Relaxed structures from a DFT study of gaseous CuS; name: copper monosulfide

They can include metastable forms and fragments. An ion may have rearranged or come apart. Learned potentials proposed many of the starting structures.

The neutral form of CuS (1 Cu and 1 S atoms, doublet), relaxed in ωB97X-D3(BJ):
2
pbc="F F F"
Cu -0.016 -0.377 -0.976
S 0.016 0.377 0.976

The cation of CuS (1 Cu and 1 S atoms, charge +1, triplet), relaxed in ωB97X-D3(BJ):
2
pbc="F F F"
Cu -0.017 -0.403 -0.993
S 0.017 0.403 0.993

The anion of CuS (1 Cu and 1 S atoms, charge -1, singlet), relaxed in ωB97X-D3(BJ):
2
pbc="F F F"
Cu -0.052 -0.364 -0.958
S 0.052 0.364 0.958
